Relaxed surfaces of Li3Nd3Te2O12 (Ia-3d)

Miller indices refer to the conventional cell with roughly a = 12.6 Å. A slab's termination, or an adsorbate's site, needn't be the most stable one. Unless it was free, the lattice is the bulk crystal's, which may come from another functional.

A (110) slab (24 Li, 24 Nd, 96 O and 16 Te atoms), relaxed in PBEsol with the first 84 atoms held:
160
Lattice="10.8776 0 0 -3.6259 10.2555 0 0 0 33.0774" pbc="T T F"
O 0.938 2.762 11.995
O 0.875 7.494 11.995
O 6.774 3.679 12.201
O 5.917 6.577 12.201
Li 4.532 0.641 12.611
Nd 4.532 4.487 12.611
Nd 8.158 5.769 12.611
Li -2.719 9.615 12.611
O 3.42 2.204 12.687
O -1.607 8.051 12.687
O 8.859 1.848 12.892
O 3.831 8.407 12.892
O 6.377 0.971 13.029
O 6.314 9.285 13.029
O 2.291 4.438 13.515
O -0.478 5.818 13.515
Te 1.813 2.564 13.721
Te 7.252 2.564 13.721
Te 0 7.692 13.721
Te 5.439 7.692 13.721
O 1.335 0.69 13.926
O 0.478 9.566 13.926
O 8.127 4.157 14.412
O 4.564 6.098 14.412
O 5.644 3.28 14.549
O 7.046 6.976 14.549
Nd 9.971 0.641 14.831
O 0.206 2.923 14.755
Li -0.906 4.487 14.831
Li 2.719 5.769 14.831
O 1.607 7.332 14.755
Nd 2.719 9.615 14.831
O 7.73 1.449 15.241
O 4.961 8.807 15.241
O 2.688 2.366 15.446
O -0.875 7.889 15.446
Nd 2.719 0 15.941
Li 4.532 2.564 15.941
Nd 6.345 5.128 15.941
Li -2.719 7.692 15.941
O 4.961 0.759 16.436
O -3.148 9.497 16.436
O -0.602 5.049 16.642
O 2.415 5.207 16.642
O 10.003 1.396 17.127
Li 8.158 1.923 17.051
Nd 0.906 3.205 17.051
Nd 0.906 7.051 17.051
Li 4.532 8.333 17.051
O 2.688 8.86 17.127
O 4.836 3.851 17.333
O 7.854 6.405 17.333
O 7.854 3.772 17.47
O 4.836 6.484 17.47
O 1.607 1.075 17.956
O 0.206 9.18 17.956
Te 0 0 18.162
Te 5.439 0 18.162
Te -1.813 5.128 18.162
Te 3.626 5.128 18.162
O 7.046 1.075 18.367
O 5.644 9.18 18.367
O 2.415 3.772 18.853
O -0.602 6.484 18.853
O -0.602 3.851 18.99
O 2.415 6.405 18.99
O 4.564 1.396 19.196
O -2.751 8.86 19.196
Li 2.719 1.923 19.272
Nd 6.345 3.205 19.272
Nd 6.345 7.051 19.272
Li -0.906 8.333 19.272
O 4.836 5.049 19.682
O 7.854 5.207 19.682
O 10.4 0.759 19.887
O 2.291 9.497 19.887
Nd 8.158 0 20.382
Li -0.906 2.564 20.382
Nd 0.906 5.128 20.382
Li 2.719 7.692 20.382
O 8.127 2.366 20.877
O 4.564 7.889 20.877
O 2.291 1.449 21.082
O -0.478 8.807 21.082
O 6.727 -0.001 7.743
O 9.59 0.001 7.743
O -1.035 3.839 8.099
O 2.848 6.416 8.099
Li 0.752 3.282 8.22
Li 1.061 6.973 8.22
Nd 8.214 1.841 8.28
Nd 4.476 8.414 8.28
O 4.327 1.384 8.544
O -2.514 8.872 8.544
O 1.014 1.506 8.648
O 0.799 8.749 8.648
O 7.514 4.006 9.136
O 5.177 6.25 9.136
Te 5.417 0.025 9.211
Te -3.604 10.23 9.211
O 2.063 4.111 9.384
Te 9.102 4.966 9.419
Te 3.589 5.289 9.419
O -0.25 6.144 9.384
O 6.719 1.347 9.994
O 5.972 8.908 9.994
O 9.599 1.266 10.067
O 3.092 8.989 10.067
Nd 2.736 1.856 10.244
Nd -0.923 8.4 10.244
O 4.486 3.829 10.285
O 8.205 6.427 10.285
Li 6.311 3.188 10.365
Li 6.38 7.067 10.365
O 4.236 0.031 10.794
O -2.423 10.224 10.794
O -1.263 4.283 11.098
O 3.076 5.973 11.098
Nd 8.158 0 11.499
Li -0.85 2.457 11.521
Li 2.663 7.798 11.521
Nd 0.906 5.128 11.624
Nd 4.579 0.664 21.445
Nd -2.766 9.592 21.445
O 5.626 2.852 21.51
Li 4.546 4.474 21.47
Li 8.145 5.781 21.47
O 7.065 7.403 21.51
O 0.218 3.238 21.712
O 1.595 7.017 21.712
O 2.707 4.173 21.97
O -0.894 6.082 21.97
O 6.789 0.641 22.383
O 5.902 9.614 22.383
Te 7.253 2.54 22.619
Te 1.776 2.599 22.594
Te 0.037 7.657 22.594
Te 5.437 7.715 22.619
O 7.688 4.427 22.695
O 5.003 5.829 22.695
O 0.966 0.907 23.371
O 0.847 9.349 23.371
Li 9.864 0.774 23.545
O 3.413 1.802 23.459
O -1.6 8.453 23.459
Li 2.827 9.482 23.545
O 8.864 2.27 23.611
O 3.826 7.985 23.611
Nd -1.014 4.484 23.82
Nd 2.827 5.772 23.82
O 6.206 2.76 24.191
O 1.297 3.581 24.154
O 0.516 6.674 24.154
O 6.484 7.495 24.191
Nd 2.719 0 24.544
Li 4.406 3.029 24.476
Li 8.285 7.227 24.476
Nd 6.345 5.128 24.59
O 4.171 4.712 25.176
O 8.52 5.544 25.176

A (110) slab (24 Li, 24 Nd, 96 O and 16 Te atoms), relaxed in PBEsol:
160
Lattice="10.8776 0 0 -3.6259 10.2555 0 0 0 33.283" pbc="T T F"
Te 3.325 5.133 7.588
Te 9.777 0.387 7.706
O 8.228 1.435 7.933
O 5.273 9.024 8.048
O 2.211 3.804 8.288
O 5.057 4.986 8.4
O -0.798 5.94 8.391
O 2.538 6.424 8.662
O -1.59 4.835 8.796
O 4.742 1.917 8.899
Nd 6.579 2.999 8.875
O -2.858 8.532 8.873
Li 2.959 2.272 8.981
Nd 6.369 7.118 8.988
Li -1.186 7.765 8.956
O 7.92 5.241 9.181
O 10.349 0.721 9.478
O 2.405 9.582 9.837
Nd 0.842 5.173 9.958
Li 2.69 7.778 10.009
Li 9.957 2.357 10.291
Nd 4.398 10.151 10.307
O 4.616 7.727 10.532
O 2.246 1.447 10.565
O 8.167 2.348 10.58
O -0.458 8.685 10.557
Nd 4.611 0.664 10.853
Nd -2.675 9.543 10.925
Li 8.177 5.721 11.112
O 5.768 3.016 11.151
Li 4.567 4.392 11.2
O 7.069 7.232 11.224
O 0.229 3.324 11.303
O 1.61 6.896 11.348
O 2.721 4.138 11.417
O -0.869 6.085 11.477
O 5.976 9.478 12.038
O 6.742 0.768 12.144
Te 1.843 2.544 12.126
Te 0.012 7.696 12.159
Te 7.272 2.608 12.287
Te 5.481 7.615 12.266
O 7.778 4.469 12.476
O 4.987 5.747 12.467
O 0.95 0.975 12.814
O 0.857 9.279 12.84
O 3.437 1.867 12.973
O -1.611 8.402 12.961
O 3.851 8.029 13.239
Li 10.023 0.614 13.32
O 8.901 2.217 13.275
Nd -0.875 4.513 13.337
Nd 2.724 5.739 13.296
Li 2.667 9.606 13.328
O 1.356 3.676 13.651
O 0.485 6.583 13.695
O 6.399 2.801 14
O 6.334 7.461 13.988
Nd 2.737 0.002 14.346
Li 4.541 2.556 14.404
Li -2.685 7.691 14.403
Nd 6.37 5.124 14.504
O 4.111 4.36 14.912
O 8.62 5.89 14.936
O 9.679 0.067 15.127
O 3.043 10.172 15.132
Li 0.935 3.19 15.491
Li 0.924 7.056 15.509
Nd 8.189 1.913 15.568
O -0.913 3.729 15.622
O 2.77 6.519 15.591
Nd 4.539 8.335 15.556
O 4.237 1.259 15.794
O -2.388 8.986 15.791
O 1.215 1.354 15.932
O 0.628 8.893 15.938
O 7.48 4.049 16.47
O 5.252 6.2 16.45
Te 3.646 5.124 16.628
Te -3.608 10.249 16.639
Te 1.83 10.249 16.644
Te -1.793 5.124 16.655
O 2.041 4.049 16.813
O -0.187 6.2 16.833
O 6.067 8.893 17.345
O 6.654 1.354 17.351
O 9.676 1.259 17.489
O 3.051 8.986 17.492
Nd 2.751 1.913 17.715
O 4.525 3.729 17.661
O 8.209 6.519 17.692
Nd -0.899 8.335 17.727
Li 6.373 3.19 17.792
Li 6.363 7.056 17.774
O 4.24 0.067 18.156
O -2.396 10.172 18.151
O 3.181 5.89 18.347
O -1.328 4.36 18.371
Nd 0.931 5.124 18.779
Nd 8.175 0.002 18.937
Li -0.898 2.556 18.879
Li 2.754 7.691 18.88
O 0.96 2.801 19.283
O 0.895 7.461 19.295
O 6.794 3.676 19.632
O 5.924 6.583 19.588
Nd 4.564 4.513 19.946
Li 4.584 0.614 19.963
O 3.462 2.217 20.008
Nd 8.162 5.739 19.987
O -1.588 8.029 20.044
Li -2.772 9.606 19.955
O 8.876 1.867 20.31
O 3.828 8.402 20.322
O 6.296 9.279 20.443
O 6.389 0.975 20.469
O 2.34 4.469 20.807
O -0.451 5.747 20.817
Te 1.833 2.608 20.996
Te 0.042 7.615 21.017
O 1.304 0.768 21.139
Te 5.451 7.696 21.124
Te 7.282 2.544 21.157
O 0.537 9.478 21.245
O 4.57 6.085 21.806
O 8.159 4.138 21.866
O 7.049 6.896 21.935
O 5.668 3.324 21.98
O 0.329 3.016 22.132
Li -0.872 4.392 22.083
O 1.63 7.232 22.059
Li 2.739 5.721 22.171
Nd 10.05 0.664 22.43
Nd 2.764 9.543 22.358
O 7.685 1.447 22.718
O 2.728 2.348 22.703
O 4.981 8.685 22.727
O -0.823 7.727 22.751
Li 4.518 2.357 22.992
Nd -1.041 10.151 22.976
Nd 6.281 5.173 23.325
Li -2.748 7.778 23.274
O -3.034 9.582 23.446
O 4.91 0.721 23.805
O 2.481 5.241 24.102
Li 8.398 2.272 24.302
Nd 0.93 7.118 24.295
Li 4.253 7.765 24.327
O 10.18 1.917 24.384
Nd 1.141 2.999 24.408
O 2.581 8.532 24.41
O 3.849 4.835 24.487
O 7.977 6.424 24.621
O -0.382 4.986 24.883
O 4.641 5.94 24.892
O 7.65 3.804 24.995
O -0.165 9.024 25.235
O 2.789 1.435 25.35
Te 4.338 0.387 25.577
Te 8.764 5.133 25.695

A (211) slab (24 Li, 24 Nd, 96 O and 16 Te atoms), relaxed in PBEsol with the first 66 atoms held:
160
Lattice="10.8776 0 0 0 17.763 0 0 0 26.3425" pbc="T T F"
Nd 4.532 2.22 11.532
O 8.462 2.921 11.453
Te 1.813 4.441 11.532
Te 7.252 4.441 11.532
O 3.024 5.961 11.453
Nd 9.971 6.661 11.532
Nd 4.532 11.102 11.532
Te 1.813 13.322 11.532
Te 7.252 13.322 11.532
Nd 9.971 15.543 11.532
O 0.602 2.921 11.611
O 6.041 5.961 11.611
Li 0.906 1.11 12.173
Li 6.345 7.771 12.173
O 3.148 9.087 12.222
Nd 0.906 9.992 12.173
Nd 6.345 16.653 12.173
O 8.587 17.557 12.222
O 6.774 11.597 12.291
O 1.335 15.048 12.291
O 2.751 0.692 12.502
O 8.19 8.19 12.502
O 3.42 13.117 12.607
O 8.859 13.528 12.607
O 6.041 3.612 12.809
O 0.602 5.269 12.809
O 3.024 3.749 12.888
O 8.462 5.132 12.888
O 0.938 12.288 12.927
O 6.377 14.356 12.927
O 9.543 10.402 12.981
O 4.104 16.243 12.981
O 5.233 0.828 13.38
O 10.672 8.053 13.38
Nd 9.971 3.331 13.455
Nd 4.532 5.551 13.455
Li 9.971 12.212 13.455
Li 4.532 14.432 13.455
O 10.672 1.034 13.736
O 5.233 7.847 13.736
O 4.501 10.607 13.898
O 9.939 16.037 13.898
Te 3.626 0 14.096
Te 9.065 0 14.096
Li 6.345 2.22 14.096
Li 0.906 6.661 14.096
Te 3.626 8.882 14.096
Te 9.065 8.882 14.096
Li 6.345 11.102 14.096
Li 0.906 15.543 14.096
O 8.19 1.726 14.293
O 2.751 7.156 14.293
O 2.018 9.916 14.455
O 7.457 16.729 14.455
Li 2.719 3.331 14.737
Li 8.158 5.551 14.737
Nd 2.719 12.212 14.737
Nd 8.158 14.432 14.737
O 7.457 9.71 14.811
O 2.018 16.935 14.811
O 3.148 1.52 15.211
O 8.587 7.361 15.211
O 0.875 3.407 15.264
O 6.314 5.475 15.264
O 9.667 12.631 15.304
O 4.228 14.014 15.304
O 4.25 12.915 8.038
O 9.689 13.73 8.038
O 6.834 9.758 8.264
O 1.624 10.106 8.286
O 7.063 16.539 8.286
O 1.395 16.886 8.264
Nd 6.139 12.107 8.371
Nd 0.7 14.537 8.371
O 0.771 1.82 8.698
O 6.209 7.061 8.698
Li 2.956 11.406 8.678
Li 8.395 15.238 8.678
Te 0.194 9.138 8.936
Te 5.633 17.507 8.936
Te 0.033 0.111 9.12
Te 5.471 8.771 9.12
Li 2.556 2.028 9.183
Li 7.995 6.853 9.183
O 4.552 10.466 9.204
O 9.991 16.179 9.204
O 9.31 1.09 9.363
O 3.871 7.792 9.363
Li 9.795 12.457 9.465
Li 4.357 14.187 9.465
Nd 10.026 3.325 9.73
Nd 4.587 5.556 9.73
O 3.682 0.805 9.924
O 9.121 8.076 9.924
O 10.389 10.559 10.067
O 8.028 12.27 10.095
O 2.589 14.375 10.095
O 4.95 16.085 10.067
O 3.008 3.669 10.179
O 6.037 3.778 10.171
O 0.599 5.104 10.171
O 8.447 5.213 10.179
O 6.353 0.614 10.538
O 0.914 8.267 10.538
O 5.609 13.084 10.478
O 0.171 13.56 10.478
O 2.313 11.627 10.757
O 7.752 15.017 10.757
Li 8.138 1.079 10.866
Li 2.699 7.802 10.866
O 6.011 9.074 10.894
Nd 8.275 9.982 10.916
Nd 2.836 16.663 10.916
O 0.573 17.57 10.894
O 9.255 4.184 15.526
O 3.817 4.698 15.526
O 9.985 9.585 15.659
O 6.797 12.477 15.728
O 1.359 14.167 15.728
O 4.546 17.06 15.659
O 5.833 2.785 15.817
O 0.394 6.097 15.817
O 9.556 0.123 15.982
Nd 0.889 1.101 16.003
Nd 6.328 7.781 16.003
O 4.117 8.759 15.982
Li 1.033 9.83 16.176
Li 6.472 16.815 16.176
O 1.218 11.745 16.489
O 6.657 14.899 16.489
Nd 8.056 2.192 16.669
Te 10.823 4.396 16.68
Te 5.384 4.485 16.68
Nd 2.617 6.69 16.669
Nd 8.322 10.944 16.707
Te 10.831 13.139 16.668
Te 5.392 13.506 16.668
Nd 2.883 15.701 16.707
O 4.452 11.9 16.906
O 9.891 14.745 16.906
Nd 4.608 1.255 17.139
Nd 10.047 7.626 17.139
Li 4.692 10.135 17.18
Li 10.131 16.509 17.18
O 6.654 0.587 17.335
O 1.215 8.295 17.335
O 10.393 2.65 17.416
O 4.955 6.231 17.416
O 2.397 0.13 17.658
O 6.97 4.146 17.695
O 1.531 4.736 17.695
O 7.836 8.751 17.658
O 6.619 9.582 17.678
O 1.181 17.063 17.678
O 4.335 3.438 17.934
O 9.774 5.444 17.934
O 9.868 12.181 17.968
O 4.429 14.463 17.968
Li 2.741 3.86 18.597
Li 8.18 5.021 18.597

A (100) slab (24 Li, 24 Nd, 96 O and 16 Te atoms), relaxed in PBEsol with the first 64 atoms held:
160
Lattice="12.5604 0 0 0 12.5604 0 0 0 28.0804" pbc="T T F"
O 9.077 1.334 12.072
O 3.484 4.946 12.072
O 9.764 7.614 12.072
O 2.796 11.226 12.072
O 4.946 2.506 12.362
O 7.614 3.775 12.362
O 1.334 8.786 12.362
O 11.226 10.055 12.362
Li 1.57 0 12.706
Nd 4.71 0 12.706
Li 7.85 0 12.706
Nd 10.99 0 12.706
Te 3.14 3.14 12.706
Te 9.42 3.14 12.706
Nd 1.57 6.28 12.706
Li 4.71 6.28 12.706
Nd 7.85 6.28 12.706
Li 10.99 6.28 12.706
Te 3.14 9.42 12.706
Te 9.42 9.42 12.706
O 11.226 2.506 13.05
O 1.334 3.775 13.05
O 7.614 8.786 13.05
O 4.946 10.055 13.05
O 2.796 1.334 13.341
O 9.764 4.946 13.341
O 3.484 7.614 13.341
O 9.077 11.226 13.341
O 6.624 0.634 14.04
O 5.937 5.646 14.04
O 12.217 6.915 14.04
O 0.344 11.926 14.04
Li 0 3.14 14.276
Nd 6.28 3.14 14.276
Nd 0 9.42 14.276
Li 6.28 9.42 14.276
O 8.786 2.796 14.512
O 3.775 3.484 14.512
O 10.055 9.077 14.512
O 2.506 9.764 14.512
O 10.754 0.344 15.212
O 1.806 5.937 15.212
O 8.086 6.624 15.212
O 4.474 12.217 15.212
O 0.634 1.806 15.503
O 11.926 4.474 15.503
O 5.646 8.086 15.503
O 6.915 10.754 15.503
Te 0 0 15.846
Te 6.28 0 15.846
Nd 3.14 1.57 15.846
Li 9.42 1.57 15.846
Li 3.14 4.71 15.846
Nd 9.42 4.71 15.846
Te 0 6.28 15.846
Te 6.28 6.28 15.846
Nd 3.14 7.85 15.846
Li 9.42 7.85 15.846
Li 3.14 10.99 15.846
Nd 9.42 10.99 15.846
O 5.646 1.806 16.19
O 6.915 4.474 16.19
O 0.634 8.086 16.19
O 11.926 10.754 16.19
O 6.821 5.699 7.807
O 12.02 11.979 7.807
Nd 6.467 3.468 8.001
Nd 12.374 9.748 8.001
Li 11.538 3.6 8.239
Li 7.303 9.88 8.239
O 4.227 3.06 8.266
O 8.764 3.203 8.282
O 2.053 9.34 8.266
O 10.076 9.483 8.282
O 10.893 5.784 8.843
O 7.947 12.064 8.843
O 1.744 0.425 9.088
O 0.602 4.42 9.069
O 4.537 6.706 9.088
O 5.678 10.701 9.069
O 11.752 1.908 9.168
O 7.088 8.188 9.168
Li 3.25 1.663 9.313
Li 3.03 7.943 9.313
Te 12.475 0.106 9.502
Li 9.244 4.61 9.488
Te 6.366 6.387 9.502
Li 9.597 10.89 9.488
Nd 9.285 1.545 9.614
Nd 3.436 4.647 9.57
Nd 9.556 7.825 9.614
Nd 2.844 10.927 9.57
O 6.776 1.696 9.717
Te -0.001 6.129 9.672
O 12.065 7.976 9.717
Te 6.281 12.409 9.672
O 5.816 4.548 9.973
O 0.464 10.828 9.973
O 4.469 0.262 10.077
O 1.812 6.542 10.077
O 8.14 5.988 10.238
O 10.701 12.268 10.238
O 2.536 2.793 10.898
O 10.05 3.489 10.907
O 3.745 9.074 10.898
O 8.79 9.769 10.907
Nd 0.035 3.044 11.133
Li 6.273 3.129 11.116
Nd 6.245 9.325 11.133
Li 0.007 9.409 11.116
O 0.262 0.71 11.371
O 12.216 5.583 11.433
O 6.018 6.99 11.371
O 6.625 11.863 11.433
O 8.077 0.372 16.457
O 4.45 5.922 16.511
O 10.763 6.652 16.457
O 1.83 12.202 16.511
O 10.194 2.771 17.077
O 2.473 3.462 17.128
O 8.647 9.052 17.077
O 3.808 9.742 17.128
Nd 0.022 3.224 17.521
Nd 6.258 9.504 17.521
Li 6.312 3.1 17.583
O 0.369 5.621 17.632
Li 12.529 9.38 17.583
O 5.911 11.902 17.632
O 12.288 0.583 17.702
O 6.553 6.863 17.702
O 3.556 1.27 18.311
O 9.082 4.93 18.318
O 2.724 7.55 18.311
O 9.759 11.21 18.318
Li 10.786 0.138 18.675
O 7.725 2.63 18.74
O 4.909 3.751 18.703
Li 8.055 6.418 18.675
O 11.116 8.91 18.74
O 1.371 10.031 18.703
Te 9.521 3.109 18.825
Te 9.32 9.39 18.825
Te 3.139 3.126 18.873
Nd 4.561 6.193 18.862
Te 3.141 9.406 18.873
Nd 1.72 12.474 18.862
Nd 7.722 0.176 19.149
Nd 11.119 6.457 19.149
Li 1.446 6.235 19.172
Li 4.834 12.516 19.172
O 1.473 2.32 19.399
O 11.183 3.842 19.387
O 4.807 8.6 19.399
O 7.657 10.122 19.387
O 9.857 1.427 19.612
O 2.757 4.836 19.591
O 8.984 7.707 19.612
O 3.523 11.116 19.591
O 6.086 0.46 20.32
O 0.194 6.74 20.32
